Relaxed crystal structures

Na2MnSiO4 (Pc), relaxed in r2SCAN+U:
{"group": "Pc", "cell": {"a": 5.327, "b": 5.636, "c": 8.753, "beta": 127.24}, "sites": [["Na", "2a", 0, 0.1642, 0], ["Na", "2a", 0.2517, 0.3187, 0.7554], ["Mn", "2a", 0.7369, 0.3181, 0.2472], ["Si", "2a", 0.4858, 0.1843, 0.5016], ["O", "2a", 0.1601, 0.2036, 0.4811], ["O", "2a", 0.4206, 0.2959, 0.3075], ["O", "2a", 0.5884, 0.0953, 0.0224], ["O", "2a", 0.7641, 0.3312, 0.6946]]}

Na2CeMnO4 (I-4m2), relaxed in r2SCAN+U:
{"group": "I-4m2", "cell": {"a": 4.674, "c": 9.374}, "sites": [["Na", "2a", 0, 0, 0], ["Na", "2c", 0, 0.5, 0.25], ["Ce", "2b", 0, 0, 0.5], ["Mn", "2d", 0, 0.5, 0.75], ["O", "4e", 0, 0, 0.2697], ["O", "4f", 0, 0.5, 0.5207]]}

Na2CeMnO4 (P2/m), relaxed in r2SCAN+U:
{"group": "P2/m", "cell": {"a": 5.609, "b": 3.445, "c": 5.771, "beta": 108.3}, "sites": [["Na", "1a", 0, 0, 0], ["Na", "1e", 0.5, 0.5, 0], ["Ce", "1f", 0, 0.5, 0.5], ["Mn", "1g", 0.5, 0, 0.5], ["O", "2m", 0.2368, 0, 0.718], ["O", "2n", 0.2612, 0.5, 0.2862]]}

K2CeMnO4 (P2/c), relaxed in r2SCAN+U:
{"group": "P2/c", "cell": {"a": 6.448, "b": 6.773, "c": 5.928, "beta": 107.35}, "sites": [["K", "2e", 0, 0.3846, 0.25], ["K", "2e", 0, 0.8636, 0.25], ["Ce", "2f", 0.5, 0.1431, 0.25], ["Mn", "2f", 0.5, 0.6218, 0.25], ["O", "4g", 0.311, 0.1167, 0.5199], ["O", "4g", 0.3131, 0.6212, 0.5199]]}
